Relaxed surfaces of La3IrO7 (Cmcm)

Miller indices refer to the conventional cell with roughly a = 11.2 Å, b = 7.4 Å, c = 7.6 Å. A slab's termination, or an adsorbate's site, needn't be the most stable one. Unless it was free, the lattice is the bulk crystal's, which may come from another functional.

A (101) slab (12 Ir, 36 La and 84 O atoms, net moment 0.3 μB), relaxed in RPBE with the first 48 atoms held:
132
Lattice="15.3426 0 0 -7.6666 13.6835 0 0 0 25.2164" pbc="T T F"
O -0.635 1.364 11.012
O 7.036 1.364 11.012
O -3.193 8.206 11.012
O 4.478 8.206 11.012
O 2.443 6.112 11.583
O 10.114 6.112 11.583
O -6.275 12.951 11.58
O 1.396 12.951 11.58
O 4.033 2.583 11.849
O 11.705 2.583 11.849
O -0.187 9.426 11.85
O 7.484 9.426 11.85
O -2.442 5.791 12.043
O 5.23 5.791 12.043
O -1.39 12.636 12.045
O 6.281 12.636 12.045
La -1.497 3.435 12.433
La 6.174 3.435 12.433
La -2.329 10.276 12.433
La 5.342 10.276 12.433
Ir 0.002 0.269 12.608
La 3.838 0.269 12.608
Ir 7.674 0.269 12.608
La 11.509 0.269 12.608
Ir -3.831 7.111 12.608
La 0.005 7.111 12.608
Ir 3.84 7.111 12.608
La 7.676 7.111 12.608
La 2.339 3.945 12.784
La 10.01 3.945 12.784
La 1.507 10.786 12.783
La 9.178 10.786 12.783
O 1.4 1.585 13.172
O 9.071 1.585 13.172
O 2.451 8.431 13.173
O 10.122 8.431 13.173
O 0.197 4.795 13.367
O 7.868 4.795 13.367
O -4.024 11.638 13.368
O 3.647 11.638 13.368
O 6.284 1.271 13.637
O 13.956 1.271 13.637
O -2.434 8.11 13.634
O 5.238 8.11 13.634
O 3.203 6.015 14.204
O 10.874 6.015 14.204
O -7.026 12.857 14.204
O 0.645 12.857 14.204
O 0.353 3.77 8.043
O 8.015 3.772 8.065
O 5.062 8.258 8.418
O 6.15 1.542 8.527
O 13.838 1.553 8.51
O 2.196 8.16 8.731
O -2.134 8.468 8.709
O 7.78 11.667 8.727
O 3.645 4.728 8.814
O 11.34 4.701 8.816
O 10.425 7.827 8.76
O 1.313 1.222 8.92
O 8.981 1.221 8.926
O 0.098 11.566 8.859
La 1.561 5.561 9.259
La 9.266 5.571 9.276
Ir -0.017 2.522 9.381
La 4.053 2.522 9.437
Ir 7.633 2.534 9.398
La 11.772 2.54 9.425
Ir 3.709 9.152 9.444
La 0.03 9.255 9.397
La 7.405 9.432 9.45
La -5.53 12.559 9.382
La 2.07 12.691 9.357
Ir -3.897 9.224 9.485
La -2.389 6.223 9.629
La 5.306 6.118 9.65
La -1.514 13.048 9.67
La 6.2 13.053 9.668
O -1.513 3.773 10.048
O 6.126 3.786 10.046
O 7.478 6.996 10.039
O 5.303 10.531 9.983
O -2.923 10.874 9.971
O 11.67 0.096 10.125
O 3.974 0.168 10.136
O -5.549 10.215 10.07
O -0.167 6.876 10.2
O 2.442 10.376 10.295
O 1.279 3.525 10.537
O 8.937 3.546 10.573
O -1.256 10.676 14.643
O 6.401 10.697 14.679
O 5.238 3.845 14.921
O 7.848 7.346 15.016
O 3.678 0.442 15.091
O 11.373 0.37 15.081
O -2.113 4.006 15.147
O 10.604 3.348 15.246
O 2.378 3.691 15.233
O 0.202 7.225 15.177
O 1.555 10.435 15.17
O 9.194 10.448 15.169
La 1.48 1.169 15.548
La 9.195 1.173 15.546
La 10.07 7.998 15.588
La 2.375 8.104 15.566
Ir 11.577 4.997 15.731
La 13.211 1.663 15.835
La 0.276 4.789 15.767
La 7.651 4.966 15.819
Ir 3.972 5.069 15.772
La -4.092 11.682 15.791
Ir 0.048 11.687 15.818
La 3.628 11.699 15.779
Ir 7.698 11.699 15.835
La 5.611 1.531 15.859
La -1.586 8.651 15.94
La 6.119 8.66 15.957
O -1.301 13 16.291
O 6.368 12.999 16.296
O 7.583 2.655 16.358
O -3.659 9.52 16.4
O 4.036 9.493 16.403
O -0.1 2.554 16.49
O 9.815 5.753 16.508
O 5.485 6.061 16.485
O -2.745 6.394 16.457
O -6.157 12.668 16.706
O 1.531 12.68 16.689
O 2.619 5.963 16.799
O -0.334 10.449 17.151
O 7.328 10.452 17.173

A (101) slab (12 Ir, 36 La and 84 O atoms, net moment 0.3 μB), relaxed in RPBE with the first 86 atoms held:
132
Lattice="15.3426 0 0 -7.6666 13.6835 0 0 0 25.2164" pbc="T T F"
O 0.353 3.77 6.793
O 8.015 3.772 6.815
O 5.062 8.258 7.168
O 6.15 1.542 7.277
O 13.838 1.553 7.26
O 10.425 7.827 7.51
O 2.196 8.16 7.481
O -2.134 8.468 7.459
O 7.78 11.667 7.477
O 3.645 4.728 7.564
O 11.34 4.701 7.566
O 0.098 11.566 7.609
O 1.313 1.222 7.67
O 8.981 1.221 7.676
La 1.561 5.561 8.009
La 9.266 5.571 8.026
Ir -0.017 2.522 8.131
Ir 7.633 2.534 8.148
La 0.03 9.255 8.147
La -5.53 12.559 8.132
La 2.07 12.691 8.107
La 4.053 2.522 8.187
La 11.772 2.54 8.175
Ir -3.897 9.224 8.235
Ir 3.709 9.152 8.194
La 7.405 9.432 8.2
La 5.306 6.118 8.4
La -2.389 6.223 8.379
La -1.514 13.048 8.42
La 6.2 13.053 8.418
O 5.303 10.531 8.733
O -2.923 10.874 8.721
O -1.513 3.773 8.798
O 6.126 3.786 8.796
O 7.478 6.996 8.789
O -5.549 10.215 8.82
O 11.67 0.096 8.875
O 3.974 0.168 8.886
O -0.167 6.876 8.95
O 2.442 10.376 9.045
O 1.279 3.525 9.287
O 8.937 3.546 9.323
O -0.635 1.364 9.762
O 7.036 1.364 9.762
O -3.193 8.206 9.762
O 4.478 8.206 9.762
O 2.443 6.112 10.333
O 10.114 6.112 10.333
O -6.275 12.951 10.33
O 1.396 12.951 10.33
O 4.033 2.583 10.599
O 11.705 2.583 10.599
O -0.187 9.426 10.6
O 7.484 9.426 10.6
O -2.442 5.791 10.793
O 5.23 5.791 10.793
O -1.39 12.636 10.795
O 6.281 12.636 10.795
La -1.497 3.435 11.183
La 6.174 3.435 11.183
La -2.329 10.276 11.183
La 5.342 10.276 11.183
Ir 0.002 0.269 11.358
La 3.838 0.269 11.358
Ir 7.674 0.269 11.358
La 11.509 0.269 11.358
Ir -3.831 7.111 11.358
La 0.005 7.111 11.358
Ir 3.84 7.111 11.358
La 7.676 7.111 11.358
La 2.339 3.945 11.534
La 10.01 3.945 11.534
La 1.507 10.786 11.533
La 9.178 10.786 11.533
O 1.4 1.585 11.922
O 9.071 1.585 11.922
O 2.451 8.431 11.923
O 10.122 8.431 11.923
O 0.197 4.795 12.117
O 7.868 4.795 12.117
O -4.024 11.638 12.118
O 3.647 11.638 12.118
O 6.284 1.271 12.387
O 13.956 1.271 12.387
O -2.434 8.11 12.384
O 5.238 8.11 12.384
O 3.161 5.987 12.879
O 10.813 6.003 12.872
O -6.998 12.843 12.93
O 0.674 12.853 12.937
O -1.251 10.687 13.387
O 6.401 10.708 13.428
O 5.237 3.858 13.653
O 3.675 0.45 13.839
O 11.376 0.369 13.834
O 7.842 7.359 13.764
O -2.108 4.04 13.922
O 0.2 7.234 13.926
O 1.553 10.436 13.923
O 9.19 10.446 13.922
O 10.635 3.329 13.966
O 2.378 3.683 13.977
La 1.471 1.167 14.295
La 9.192 1.177 14.293
La 10.08 7.994 14.328
La 2.379 8.109 14.306
Ir 11.562 5.01 14.433
La 0.299 4.799 14.517
Ir 3.954 5.08 14.49
La -4.094 11.688 14.538
La 3.623 11.704 14.527
La 5.604 1.545 14.606
La 13.203 1.681 14.583
La 7.62 4.978 14.553
Ir 0.053 11.696 14.563
Ir 7.705 11.707 14.579
La -1.589 8.66 14.685
La 6.123 8.676 14.708
O -1.28 13.026 15.025
O 6.397 13.031 15.027
O 7.581 2.666 15.096
O -2.824 6.47 15.129
O -3.661 9.534 15.146
O -0.102 2.562 15.234
O 9.793 5.737 15.206
O 5.451 6.086 15.209
O 4.036 9.498 15.151
O 1.536 12.685 15.437
O 2.587 5.968 15.51
O -6.149 12.673 15.452
O -0.341 10.47 15.903
O 7.321 10.475 15.927

A (101) slab with O added as an adsorbate (12 Ir, 36 La and 85 O atoms, net moment 1.6 μB), relaxed in RPBE with the first 86 atoms held:
133
Lattice="15.3426 0 0 -7.6666 13.6835 0 0 0 25.2164" pbc="T T F"
O 0.353 3.77 6.793
O 8.015 3.772 6.815
O 5.062 8.258 7.168
O 6.15 1.542 7.277
O 13.838 1.553 7.26
O 10.425 7.827 7.51
O 2.196 8.16 7.481
O -2.134 8.468 7.459
O 7.78 11.667 7.477
O 3.645 4.728 7.564
O 11.34 4.701 7.566
O 0.098 11.566 7.609
O 1.313 1.222 7.67
O 8.981 1.221 7.676
La 1.561 5.561 8.009
La 9.266 5.571 8.026
Ir -0.017 2.522 8.131
Ir 7.633 2.534 8.148
La 0.03 9.255 8.147
La -5.53 12.559 8.132
La 2.07 12.691 8.107
La 4.053 2.522 8.187
La 11.772 2.54 8.175
Ir -3.897 9.224 8.235
Ir 3.709 9.152 8.194
La 7.405 9.432 8.2
La 5.306 6.118 8.4
La -2.389 6.223 8.379
La -1.514 13.048 8.42
La 6.2 13.053 8.418
O 5.303 10.531 8.733
O -2.923 10.874 8.721
O -1.513 3.773 8.798
O 6.126 3.786 8.796
O 7.478 6.996 8.789
O -5.549 10.215 8.82
O 11.67 0.096 8.875
O 3.974 0.168 8.886
O -0.167 6.876 8.95
O 2.442 10.376 9.045
O 1.279 3.525 9.287
O 8.937 3.546 9.323
O -0.635 1.364 9.762
O 7.036 1.364 9.762
O -3.193 8.206 9.762
O 4.478 8.206 9.762
O 2.443 6.112 10.333
O 10.114 6.112 10.333
O -6.275 12.951 10.33
O 1.396 12.951 10.33
O 4.033 2.583 10.599
O 11.705 2.583 10.599
O -0.187 9.426 10.6
O 7.484 9.426 10.6
O -2.442 5.791 10.793
O 5.23 5.791 10.793
O -1.39 12.636 10.795
O 6.281 12.636 10.795
La -1.497 3.435 11.183
La 6.174 3.435 11.183
La -2.329 10.276 11.183
La 5.342 10.276 11.183
Ir 0.002 0.269 11.358
La 3.838 0.269 11.358
Ir 7.674 0.269 11.358
La 11.509 0.269 11.358
Ir -3.831 7.111 11.358
La 0.005 7.111 11.358
Ir 3.84 7.111 11.358
La 7.676 7.111 11.358
La 2.339 3.945 11.534
La 10.01 3.945 11.534
La 1.507 10.786 11.533
La 9.178 10.786 11.533
O 1.4 1.585 11.922
O 9.071 1.585 11.922
O 2.451 8.431 11.923
O 10.122 8.431 11.923
O 0.197 4.795 12.117
O 7.868 4.795 12.117
O -4.024 11.638 12.118
O 3.647 11.638 12.118
O 6.284 1.271 12.387
O 13.956 1.271 12.387
O -2.434 8.11 12.384
O 5.238 8.11 12.384
O 3.198 5.96 12.887
O 10.892 6.038 12.947
O -6.991 12.773 12.867
O 0.631 12.845 12.939
O 12.685 3.815 13.397
O -1.367 10.679 13.412
O 5.323 3.867 13.501
O 6.075 11.017 13.625
O 3.656 0.468 13.809
O 8.63 10.134 13.827
O 11.366 0.402 13.898
O 9.951 3.599 13.948
O 7.783 7.223 13.868
O 0.234 7.286 13.876
O 1.526 10.455 13.931
O 2.488 3.696 13.959
La 1.373 1.06 14.292
La 9.149 1.191 14.319
La 10.03 8.008 14.302
La 2.458 8.075 14.311
La 7.832 4.823 14.528
Ir 4.024 5.036 14.54
La 3.616 11.686 14.51
La -3.614 11.774 14.516
La 5.479 1.741 14.585
Ir 11.468 4.845 14.59
La 0.5 4.89 14.559
Ir -0.007 11.681 14.574
Ir 7.709 11.766 14.6
La 13.148 1.848 14.7
La -1.622 8.524 14.661
La 6.267 8.907 14.665
O -2.577 6.154 15.05
O -3.69 9.518 15.04
O -1.443 12.951 15.005
O -0.089 2.715 15.082
O 6.831 13.389 15.097
O 7.497 2.563 15.193
O 4.1 9.477 15.159
O -5.933 12.439 15.269
O 9.992 5.825 15.437
O 2.517 5.978 15.473
O 1.418 12.668 15.46
O 5.38 5.496 15.636
O 11.856 3.603 15.923
O -0.426 10.433 15.88
O 7.211 10.711 16.05

A (101) slab (12 Ir, 36 La and 84 O atoms, net moment 2.3 μB), relaxed in RPBE with the first 86 atoms held:
132
Lattice="15.3426 0 0 -7.6666 13.6835 0 0 0 25.2164" pbc="T T F"
O 0.353 3.77 6.793
O 8.015 3.772 6.815
O 5.062 8.258 7.168
O 6.15 1.542 7.277
O 13.838 1.553 7.26
O 10.425 7.827 7.51
O 2.196 8.16 7.481
O -2.134 8.468 7.459
O 7.78 11.667 7.477
O 3.645 4.728 7.564
O 11.34 4.701 7.566
O 0.098 11.566 7.609
O 1.313 1.222 7.67
O 8.981 1.221 7.676
La 1.561 5.561 8.009
La 9.266 5.571 8.026
Ir -0.017 2.522 8.131
Ir 7.633 2.534 8.148
La 0.03 9.255 8.147
La -5.53 12.559 8.132
La 2.07 12.691 8.107
La 4.053 2.522 8.187
La 11.772 2.54 8.175
Ir -3.897 9.224 8.235
Ir 3.709 9.152 8.194
La 7.405 9.432 8.2
La 5.306 6.118 8.4
La -2.389 6.223 8.379
La -1.514 13.048 8.42
La 6.2 13.053 8.418
O 5.303 10.531 8.733
O -2.923 10.874 8.721
O -1.513 3.773 8.798
O 6.126 3.786 8.796
O 7.478 6.996 8.789
O -5.549 10.215 8.82
O 11.67 0.096 8.875
O 3.974 0.168 8.886
O -0.167 6.876 8.95
O 2.442 10.376 9.045
O 1.279 3.525 9.287
O 8.937 3.546 9.323
O -0.635 1.364 9.762
O 7.036 1.364 9.762
O -3.193 8.206 9.762
O 4.478 8.206 9.762
O 2.443 6.112 10.333
O 10.114 6.112 10.333
O -6.275 12.951 10.33
O 1.396 12.951 10.33
O 4.033 2.583 10.599
O 11.705 2.583 10.599
O -0.187 9.426 10.6
O 7.484 9.426 10.6
O -2.442 5.791 10.793
O 5.23 5.791 10.793
O -1.39 12.636 10.795
O 6.281 12.636 10.795
La -1.497 3.435 11.183
La 6.174 3.435 11.183
La -2.329 10.276 11.183
La 5.342 10.276 11.183
Ir 0.002 0.269 11.358
La 3.838 0.269 11.358
Ir 7.674 0.269 11.358
La 11.509 0.269 11.358
Ir -3.831 7.111 11.358
La 0.005 7.111 11.358
Ir 3.84 7.111 11.358
La 7.676 7.111 11.358
La 2.339 3.945 11.534
La 10.01 3.945 11.534
La 1.507 10.786 11.533
La 9.178 10.786 11.533
O 1.4 1.585 11.922
O 9.071 1.585 11.922
O 2.451 8.431 11.923
O 10.122 8.431 11.923
O 0.197 4.795 12.117
O 7.868 4.795 12.117
O -4.024 11.638 12.118
O 3.647 11.638 12.118
O 6.284 1.271 12.387
O 13.956 1.271 12.387
O -2.434 8.11 12.384
O 5.238 8.11 12.384
O 3.193 5.954 12.887
O 10.821 6.067 12.861
O -6.993 12.763 12.872
O 0.63 12.835 12.939
O -1.39 10.686 13.421
O 5.365 3.877 13.538
O 6.082 10.992 13.626
O 12.817 3.854 13.717
O 3.675 0.462 13.805
O 8.655 10.109 13.82
O 11.376 0.387 13.898
O 7.778 7.213 13.864
O 0.219 7.261 13.892
O 1.524 10.436 13.932
O 2.497 3.683 13.953
O 10.11 3.529 14.058
La 1.42 1.031 14.306
La 9.142 1.155 14.31
La 10.022 8.024 14.3
La 2.445 8.054 14.309
La 7.737 4.832 14.535
Ir 4.034 5.041 14.534
La 3.599 11.656 14.515
La -3.588 11.769 14.514
La 5.508 1.7 14.592
La 13.259 1.661 14.637
La 0.498 4.847 14.559
Ir 11.45 4.891 14.648
Ir -0.002 11.68 14.571
Ir 7.734 11.734 14.59
La -1.615 8.54 14.67
La 6.249 8.886 14.663
O -3.692 9.511 15.042
O -1.433 12.985 15.007
O -0.056 2.669 15.135
O 6.845 13.383 15.095
O 7.521 2.572 15.195
O -2.658 6.211 15.194
O 4.087 9.456 15.169
O -5.909 12.43 15.266
O 9.943 5.798 15.465
O 2.524 5.96 15.476
O 1.449 12.671 15.455
O 5.414 5.572 15.603
O -0.435 10.447 15.885
O 7.236 10.691 16.044

A (101) slab with CO added as an adsorbate (1 C, 12 Ir, 36 La and 85 O atoms, net moment 1.5 μB), relaxed in RPBE with the first 86 atoms held:
134
Lattice="15.3426 0 0 -7.6666 13.6835 0 0 0 25.2164" pbc="T T F"
O 0.353 3.77 6.793
O 8.015 3.772 6.815
O 5.062 8.258 7.168
O 6.15 1.542 7.277
O 13.838 1.553 7.26
O 10.425 7.827 7.51
O 2.196 8.16 7.481
O -2.134 8.468 7.459
O 7.78 11.667 7.477
O 3.645 4.728 7.564
O 11.34 4.701 7.566
O 0.098 11.566 7.609
O 1.313 1.222 7.67
O 8.981 1.221 7.676
La 1.561 5.561 8.009
La 9.266 5.571 8.026
Ir -0.017 2.522 8.131
Ir 7.633 2.534 8.148
La 0.03 9.255 8.147
La -5.53 12.559 8.132
La 2.07 12.691 8.107
La 4.053 2.522 8.187
La 11.772 2.54 8.175
Ir -3.897 9.224 8.235
Ir 3.709 9.152 8.194
La 7.405 9.432 8.2
La 5.306 6.118 8.4
La -2.389 6.223 8.379
La -1.514 13.048 8.42
La 6.2 13.053 8.418
O 5.303 10.531 8.733
O -2.923 10.874 8.721
O -1.513 3.773 8.798
O 6.126 3.786 8.796
O 7.478 6.996 8.789
O -5.549 10.215 8.82
O 11.67 0.096 8.875
O 3.974 0.168 8.886
O -0.167 6.876 8.95
O 2.442 10.376 9.045
O 1.279 3.525 9.287
O 8.937 3.546 9.323
O -0.635 1.364 9.762
O 7.036 1.364 9.762
O -3.193 8.206 9.762
O 4.478 8.206 9.762
O 2.443 6.112 10.333
O 10.114 6.112 10.333
O -6.275 12.951 10.33
O 1.396 12.951 10.33
O 4.033 2.583 10.599
O 11.705 2.583 10.599
O -0.187 9.426 10.6
O 7.484 9.426 10.6
O -2.442 5.791 10.793
O 5.23 5.791 10.793
O -1.39 12.636 10.795
O 6.281 12.636 10.795
La -1.497 3.435 11.183
La 6.174 3.435 11.183
La -2.329 10.276 11.183
La 5.342 10.276 11.183
Ir 0.002 0.269 11.358
La 3.838 0.269 11.358
Ir 7.674 0.269 11.358
La 11.509 0.269 11.358
Ir -3.831 7.111 11.358
La 0.005 7.111 11.358
Ir 3.84 7.111 11.358
La 7.676 7.111 11.358
La 2.339 3.945 11.534
La 10.01 3.945 11.534
La 1.507 10.786 11.533
La 9.178 10.786 11.533
O 1.4 1.585 11.922
O 9.071 1.585 11.922
O 2.451 8.431 11.923
O 10.122 8.431 11.923
O 0.197 4.795 12.117
O 7.868 4.795 12.117
O -4.024 11.638 12.118
O 3.647 11.638 12.118
O 6.284 1.271 12.387
O 13.956 1.271 12.387
O -2.434 8.11 12.384
O 5.238 8.11 12.384
O 10.883 5.999 12.927
O -7.034 12.833 12.935
O 0.681 12.77 12.866
O 3.291 6.009 12.957
O 12.781 3.804 13.435
O 6.306 10.711 13.444
O 5.286 3.84 13.536
O -1.615 11.006 13.59
O 7.867 7.339 13.74
O 11.337 0.477 13.833
O 0.934 10.113 13.824
O 3.678 0.378 13.878
O 9.186 10.442 13.924
O 2.404 3.574 13.991
O 10.043 3.616 14
O 0.086 7.19 13.963
La 1.454 1.146 14.298
La 9.048 1.055 14.315
La 2.358 8.04 14.306
La 10.062 8.015 14.328
La 7.711 4.925 14.524
Ir 11.421 4.886 14.542
La -4.082 11.641 14.518
La 4.089 11.789 14.511
La 5.529 1.718 14.613
La 13.153 1.794 14.582
La 0.389 4.841 14.561
La -1.418 8.915 14.643
Ir 7.667 11.675 14.587
Ir 0.037 11.755 14.578
Ir 3.926 4.888 14.667
La 6.036 8.503 14.691
O 3.979 9.545 15.048
O 6.269 12.97 15.027
O 7.542 2.669 15.14
O 5.407 6.22 15.074
O -0.842 13.395 15.065
O -0.138 2.605 15.153
O -3.6 9.425 15.156
O 1.731 12.424 15.261
O 2.346 5.94 15.444
O 9.87 5.884 15.402
O -6.22 12.655 15.461
O -2.767 4.998 15.887
O 7.275 10.437 15.907
O -0.495 10.728 16.034
C 4.132 4.028 16.248
O 4.206 3.485 17.289

A (101) slab with CO added as an adsorbate (1 C, 12 Ir, 36 La and 85 O atoms, net moment 0.6 μB), relaxed in RPBE with the first 86 atoms held:
134
Lattice="15.3426 0 0 -7.6666 13.6835 0 0 0 25.2164" pbc="T T F"
O 0.353 3.77 6.793
O 8.015 3.772 6.815
O 5.062 8.258 7.168
O 6.15 1.542 7.277
O 13.838 1.553 7.26
O 10.425 7.827 7.51
O 2.196 8.16 7.481
O -2.134 8.468 7.459
O 7.78 11.667 7.477
O 3.645 4.728 7.564
O 11.34 4.701 7.566
O 0.098 11.566 7.609
O 1.313 1.222 7.67
O 8.981 1.221 7.676
La 1.561 5.561 8.009
La 9.266 5.571 8.026
Ir -0.017 2.522 8.131
Ir 7.633 2.534 8.148
La 0.03 9.255 8.147
La -5.53 12.559 8.132
La 2.07 12.691 8.107
La 4.053 2.522 8.187
La 11.772 2.54 8.175
Ir -3.897 9.224 8.235
Ir 3.709 9.152 8.194
La 7.405 9.432 8.2
La 5.306 6.118 8.4
La -2.389 6.223 8.379
La -1.514 13.048 8.42
La 6.2 13.053 8.418
O 5.303 10.531 8.733
O -2.923 10.874 8.721
O -1.513 3.773 8.798
O 6.126 3.786 8.796
O 7.478 6.996 8.789
O -5.549 10.215 8.82
O 11.67 0.096 8.875
O 3.974 0.168 8.886
O -0.167 6.876 8.95
O 2.442 10.376 9.045
O 1.279 3.525 9.287
O 8.937 3.546 9.323
O -0.635 1.364 9.762
O 7.036 1.364 9.762
O -3.193 8.206 9.762
O 4.478 8.206 9.762
O 2.443 6.112 10.333
O 10.114 6.112 10.333
O -6.275 12.951 10.33
O 1.396 12.951 10.33
O 4.033 2.583 10.599
O 11.705 2.583 10.599
O -0.187 9.426 10.6
O 7.484 9.426 10.6
O -2.442 5.791 10.793
O 5.23 5.791 10.793
O -1.39 12.636 10.795
O 6.281 12.636 10.795
La -1.497 3.435 11.183
La 6.174 3.435 11.183
La -2.329 10.276 11.183
La 5.342 10.276 11.183
Ir 0.002 0.269 11.358
La 3.838 0.269 11.358
Ir 7.674 0.269 11.358
La 11.509 0.269 11.358
Ir -3.831 7.111 11.358
La 0.005 7.111 11.358
Ir 3.84 7.111 11.358
La 7.676 7.111 11.358
La 2.339 3.945 11.534
La 10.01 3.945 11.534
La 1.507 10.786 11.533
La 9.178 10.786 11.533
O 1.4 1.585 11.922
O 9.071 1.585 11.922
O 2.451 8.431 11.923
O 10.122 8.431 11.923
O 0.197 4.795 12.117
O 7.868 4.795 12.117
O -4.024 11.638 12.118
O 3.647 11.638 12.118
O 6.284 1.271 12.387
O 13.956 1.271 12.387
O -2.434 8.11 12.384
O 5.238 8.11 12.384
O 3.172 5.946 12.891
O 10.814 5.964 12.897
O 0.826 12.819 12.872
O -7.095 12.855 12.969
O -1.074 10.69 13.432
O 5.398 3.953 13.523
O 6.229 10.71 13.475
O 3.671 0.455 13.838
O 11.368 0.48 13.819
O 7.838 7.296 13.772
O 0.22 7.244 13.946
O 9.116 10.442 13.927
O 10.033 3.538 13.996
O 2.546 3.651 14.011
O 1.65 10.47 13.965
La 1.478 1.199 14.264
La 9.17 1.267 14.285
La 2.438 8.119 14.298
La 10.099 8.071 14.305
La 7.706 4.866 14.48
Ir 4.061 5.133 14.534
La 3.822 11.705 14.497
Ir 0.18 11.758 14.468
La 5.411 1.857 14.559
La 0.615 4.895 14.624
Ir 11.332 5.048 14.61
Ir 7.613 11.7 14.593
La 13.285 1.46 14.725
La -1.685 8.505 14.683
La 6.152 8.666 14.709
La -4.286 11.749 14.656
O -0.095 2.688 15.037
O -3.669 9.605 15.009
O 12.584 3.856 15.141
O -2.975 6.675 15.085
O 6.15 12.952 15.116
O 7.436 2.579 15.185
O 4.087 9.492 15.194
O -1.396 12.871 15.277
O 9.782 5.868 15.396
O 5.479 5.955 15.401
O 2.533 6.021 15.499
O 1.497 12.748 15.464
O -6.291 12.776 15.479
O 7.285 10.475 15.941
O -0.75 10.963 16.212
C -1.647 11.945 16.24
O -2.662 12.012 16.95

A (101) slab (12 Ir, 36 La and 84 O atoms), relaxed in RPBE with the first 86 atoms held:
132
Lattice="15.3426 0 0 -7.6666 13.6835 0 0 0 25.2164" pbc="T T F"
O 0.353 3.77 6.793
O 8.015 3.772 6.815
O 5.062 8.258 7.168
O 6.15 1.542 7.277
O 13.838 1.553 7.26
O 10.425 7.827 7.51
O 2.196 8.16 7.481
O -2.134 8.468 7.459
O 7.78 11.667 7.477
O 3.645 4.728 7.564
O 11.34 4.701 7.566
O 0.098 11.566 7.609
O 1.313 1.222 7.67
O 8.981 1.221 7.676
La 1.561 5.561 8.009
La 9.266 5.571 8.026
Ir -0.017 2.522 8.131
Ir 7.633 2.534 8.148
La 0.03 9.255 8.147
La -5.53 12.559 8.132
La 2.07 12.691 8.107
La 4.053 2.522 8.187
La 11.772 2.54 8.175
Ir -3.897 9.224 8.235
Ir 3.709 9.152 8.194
La 7.405 9.432 8.2
La 5.306 6.118 8.4
La -2.389 6.223 8.379
La -1.514 13.048 8.42
La 6.2 13.053 8.418
O 5.303 10.531 8.733
O -2.923 10.874 8.721
O -1.513 3.773 8.798
O 6.126 3.786 8.796
O 7.478 6.996 8.789
O -5.549 10.215 8.82
O 11.67 0.096 8.875
O 3.974 0.168 8.886
O -0.167 6.876 8.95
O 2.442 10.376 9.045
O 1.279 3.525 9.287
O 8.937 3.546 9.323
O -0.635 1.364 9.762
O 7.036 1.364 9.762
O -3.193 8.206 9.762
O 4.478 8.206 9.762
O 2.443 6.112 10.333
O 10.114 6.112 10.333
O -6.275 12.951 10.33
O 1.396 12.951 10.33
O 4.033 2.583 10.599
O 11.705 2.583 10.599
O -0.187 9.426 10.6
O 7.484 9.426 10.6
O -2.442 5.791 10.793
O 5.23 5.791 10.793
O -1.39 12.636 10.795
O 6.281 12.636 10.795
La -1.497 3.435 11.183
La 6.174 3.435 11.183
La -2.329 10.276 11.183
La 5.342 10.276 11.183
Ir 0.002 0.269 11.358
La 3.838 0.269 11.358
Ir 7.674 0.269 11.358
La 11.509 0.269 11.358
Ir -3.831 7.111 11.358
La 0.005 7.111 11.358
Ir 3.84 7.111 11.358
La 7.676 7.111 11.358
La 2.339 3.945 11.534
La 10.01 3.945 11.534
La 1.507 10.786 11.533
La 9.178 10.786 11.533
O 1.4 1.585 11.922
O 9.071 1.585 11.922
O 2.451 8.431 11.923
O 10.122 8.431 11.923
O 0.197 4.795 12.117
O 7.868 4.795 12.117
O -4.024 11.638 12.118
O 3.647 11.638 12.118
O 6.284 1.271 12.387
O 13.956 1.271 12.387
O -2.434 8.11 12.384
O 5.238 8.11 12.384
O 3.156 5.992 12.888
O 10.888 6.004 12.939
O -7.028 12.836 12.939
O 0.671 12.767 12.871
O 12.734 3.773 13.404
O 6.294 10.724 13.449
O 5.315 3.913 13.622
O -1.622 11.002 13.594
O 11.352 0.492 13.84
O 7.85 7.341 13.768
O 0.943 10.1 13.824
O 3.689 0.389 13.879
O 9.198 10.443 13.93
O 10.012 3.628 14.002
O 2.49 3.673 13.976
O 0.122 7.179 14.022
La 9.062 1.041 14.321
La 1.469 1.143 14.291
La 10.074 8.017 14.323
La 2.341 8.153 14.303
Ir 11.428 4.867 14.543
Ir 4.033 5.126 14.469
La -4.077 11.636 14.519
La 4.111 11.834 14.514
La 5.566 1.656 14.622
La 13.183 1.803 14.581
La 0.508 4.853 14.57
La 7.81 4.901 14.557
La -1.422 8.916 14.639
Ir 7.687 11.703 14.584
Ir 0.04 11.756 14.577
La 6.096 8.618 14.688
O 6.281 13.019 15.02
O -0.087 2.652 15.126
O 4.015 9.561 15.063
O -0.841 13.415 15.082
O 7.55 2.66 15.157
O -3.597 9.419 15.17
O 5.463 6.074 15.273
O 1.747 12.44 15.258
O 9.895 5.897 15.424
O 2.583 6.017 15.465
O -6.191 12.687 15.46
O 12.578 4.907 15.895
O 7.274 10.466 15.908
O -0.481 10.728 16.032
